Relaxed structures: P42/mnm SnO2(100) on Fm-3m KCl(100)

4 cells of SnO2(100) on 3 of KCl(100), with [001] along [001]; the film is strained by −1.5% and −2.6% in the plane and +2.5% along its normal. The learned potential PET-MAD placed the film on the substrate, for up to three pairs of terminations. DFT then relaxed up to 6 Å on each side of the interface, with the rest of the substrate held and the rest of the film rigid, and the same atoms of each slab alone.

The interface (18 Cl, 18 K, 64 O and 32 Sn atoms), relaxed in r2SCAN+rVV10:
132
Lattice="4.4126 4.4126 0 -8.8252 4.4126 0 0 0 51.2" pbc="T T F"
Cl -0.002 0.002 6.894
K -2.207 2.208 6.919
K 2.205 2.208 6.919
Cl -4.415 4.414 6.894
Cl -0.002 4.414 6.894
K -2.207 6.621 6.919
Cl -2.204 2.209 10.012
Cl 2.209 2.209 10.012
K -8.818 4.418 10.011
K -4.405 4.418 10.011
K 0.007 4.418 10.011
Cl -2.204 6.622 10.012
Cl 0 0 13.136
K -2.206 2.206 13.136
K 2.206 2.206 13.136
Cl -4.413 4.413 13.136
Cl 0 4.413 13.136
K -2.206 6.619 13.136
K 0 0 16.256
Cl -2.206 2.206 16.256
Cl 2.206 2.206 16.256
K -4.413 4.413 16.256
K 0 4.413 16.256
Cl -2.206 6.619 16.256
K -2.15 2.162 19.317
K -2.191 6.611 19.317
K 2.196 2.226 19.374
Cl -0.026 4.451 19.373
Cl -4.343 8.766 19.431
Cl -4.395 4.402 19.472
Cl -2.186 2.216 22.251
Cl -6.561 6.588 22.356
K -4.368 4.388 22.647
K 0.089 4.352 22.586
K -8.806 4.418 22.81
Cl -2.004 6.448 23.787
O -1.124 3.418 25.022
O 1.037 5.58 25.023
O -6.914 4.778 25.163
O -4.739 6.962 25.167
Sn -2.972 7.427 25.999
Sn -1.884 1.927 26.102
Sn 0.342 4.113 26.181
Sn -5.297 5.341 26.159
O -5.519 3.389 26.906
O -3.346 5.562 26.906
O -0.029 2.258 27.024
O 2.198 4.485 27.024
O -2.826 2.87 27.628
O -0.633 5.089 27.644
O -3.892 8.349 27.679
O -6.125 6.168 27.764
Sn -4.635 2.478 28.53
Sn -2.434 4.679 28.53
Sn 0.893 1.331 28.583
Sn 3.126 3.563 28.582
O -0.872 0.916 29.509
O 1.328 3.129 29.49
O -4.201 4.245 29.455
O -1.993 6.45 29.454
O -1.437 3.684 30.044
O 0.772 5.893 30.044
O -6.945 4.78 30.085
O -4.736 6.988 30.085
Sn -1.873 1.916 30.988
Sn 0.334 4.122 30.988
Sn -5.182 5.225 30.988
Sn -2.976 7.431 30.988
O -0.138 2.392 31.96
O -5.653 3.495 31.96
O 2.069 4.599 31.96
O -3.447 5.702 31.96
O -2.897 2.945 32.45
O -0.691 5.152 32.45
O -6.206 6.255 32.45
O -4 8.461 32.45
Sn 0.885 1.363 33.423
Sn -4.631 2.466 33.423
Sn 3.091 3.57 33.423
Sn -2.425 4.673 33.423
O -0.852 0.89 34.392
O 1.355 3.096 34.392
O -4.161 4.199 34.392
O -1.955 6.406 34.392
O -1.402 3.647 34.888
O -6.918 4.75 34.888
O 0.804 5.854 34.888
O -4.711 6.957 34.888
Sn -1.873 1.916 35.858
Sn 0.334 4.122 35.858
Sn -5.182 5.225 35.858
Sn -2.976 7.431 35.858
O -0.138 2.392 36.83
O -5.653 3.495 36.83
O 2.069 4.599 36.83
O -3.447 5.702 36.83
O -2.897 2.945 37.32
O -0.691 5.152 37.32
O -6.206 6.255 37.32
O -4 8.461 37.32
Sn 0.885 1.363 38.294
Sn -4.631 2.466 38.294
Sn 3.091 3.57 38.294
Sn -2.425 4.673 38.294
O -0.878 0.922 39.218
O 1.328 3.128 39.218
O -4.188 4.232 39.218
O -1.982 6.438 39.218
O -1.434 3.685 39.809
O -6.949 4.788 39.809
O 0.773 5.891 39.809
O -4.743 6.994 39.809
Sn -1.864 1.908 40.727
Sn 0.342 4.115 40.727
Sn -5.174 5.218 40.727
Sn -2.968 7.424 40.727
O -0.058 2.309 41.607
O -5.574 3.413 41.607
O 2.148 4.516 41.607
O -3.368 5.619 41.607
O -2.768 2.815 42.324
O -0.562 5.021 42.324
O -6.077 6.125 42.324
O -3.871 8.331 42.324
Sn 0.856 1.398 43.178
Sn -4.66 2.501 43.178
Sn 3.062 3.604 43.178
Sn -2.454 4.707 43.178
O -0.685 0.734 44.228
O 1.521 2.941 44.228
O -3.995 4.044 44.228
O -1.789 6.25 44.228

The strained slab of P42/mnm SnO2(100) alone (64 O and 32 Sn atoms), relaxed in r2SCAN+rVV10:
96
Lattice="4.4126 4.4126 0 -8.8252 4.4126 0 0 0 33.6" pbc="T T F"
O -1.248 3.502 7.223
O -6.764 4.605 7.223
O 0.958 5.708 7.223
O -4.558 6.812 7.223
Sn -1.906 1.953 8.268
Sn 0.301 4.16 8.268
Sn -5.215 5.263 8.268
Sn -3.009 7.469 8.268
O -0.008 2.261 9.118
O -5.523 3.365 9.118
O 2.199 4.468 9.118
O -3.317 5.571 9.118
O -2.813 2.861 9.838
O -0.607 5.067 9.838
O -6.123 6.17 9.838
O -3.917 8.376 9.838
Sn 0.894 1.36 10.716
Sn -4.622 2.463 10.716
Sn 3.1 3.566 10.716
Sn -2.416 4.669 10.716
O -0.88 0.927 11.637
O 1.326 3.134 11.637
O -4.19 4.237 11.637
O -1.984 6.443 11.637
O -1.43 3.682 12.222
O -6.946 4.785 12.222
O 0.776 5.889 12.222
O -4.74 6.992 12.222
Sn -1.872 1.917 13.147
Sn 0.334 4.123 13.147
Sn -5.181 5.226 13.147
Sn -2.975 7.433 13.147
O -0.137 2.394 14.119
O -5.653 3.497 14.119
O 2.069 4.6 14.119
O -3.446 5.703 14.119
O -2.896 2.947 14.61
O -0.69 5.153 14.61
O -6.206 6.256 14.61
O -4 8.462 14.61
Sn 0.885 1.365 15.583
Sn -4.63 2.468 15.583
Sn 3.092 3.571 15.583
Sn -2.424 4.674 15.583
O -0.851 0.891 16.552
O 1.355 3.098 16.552
O -4.16 4.201 16.552
O -1.954 6.407 16.552
O -1.401 3.649 17.047
O -6.917 4.752 17.047
O 0.805 5.855 17.047
O -4.711 6.958 17.047
Sn -1.872 1.917 18.017
Sn 0.334 4.123 18.017
Sn -5.181 5.226 18.017
Sn -2.975 7.433 18.017
O -0.137 2.394 18.989
O -5.653 3.497 18.989
O 2.069 4.6 18.989
O -3.446 5.703 18.989
O -2.896 2.947 19.48
O -0.69 5.153 19.48
O -6.206 6.256 19.48
O -4 8.462 19.48
Sn 0.885 1.365 20.453
Sn -4.63 2.468 20.453
Sn 3.092 3.571 20.453
Sn -2.424 4.674 20.453
O -0.878 0.923 21.378
O 1.328 3.13 21.378
O -4.187 4.233 21.378
O -1.981 6.439 21.378
O -1.433 3.686 21.968
O -6.949 4.789 21.968
O 0.773 5.892 21.968
O -4.743 6.995 21.968
Sn -1.864 1.91 22.887
Sn 0.342 4.116 22.887
Sn -5.173 5.219 22.887
Sn -2.967 7.425 22.887
O -0.058 2.311 23.766
O -5.574 3.414 23.766
O 2.148 4.517 23.766
O -3.367 5.62 23.766
O -2.767 2.817 24.484
O -0.561 5.023 24.484
O -6.077 6.126 24.484
O -3.87 8.332 24.484
Sn 0.856 1.399 25.337
Sn -4.659 2.502 25.337
Sn 3.063 3.605 25.337
Sn -2.453 4.708 25.337
O -0.685 0.736 26.387
O 1.521 2.942 26.387
O -3.994 4.045 26.387
O -1.788 6.251 26.387
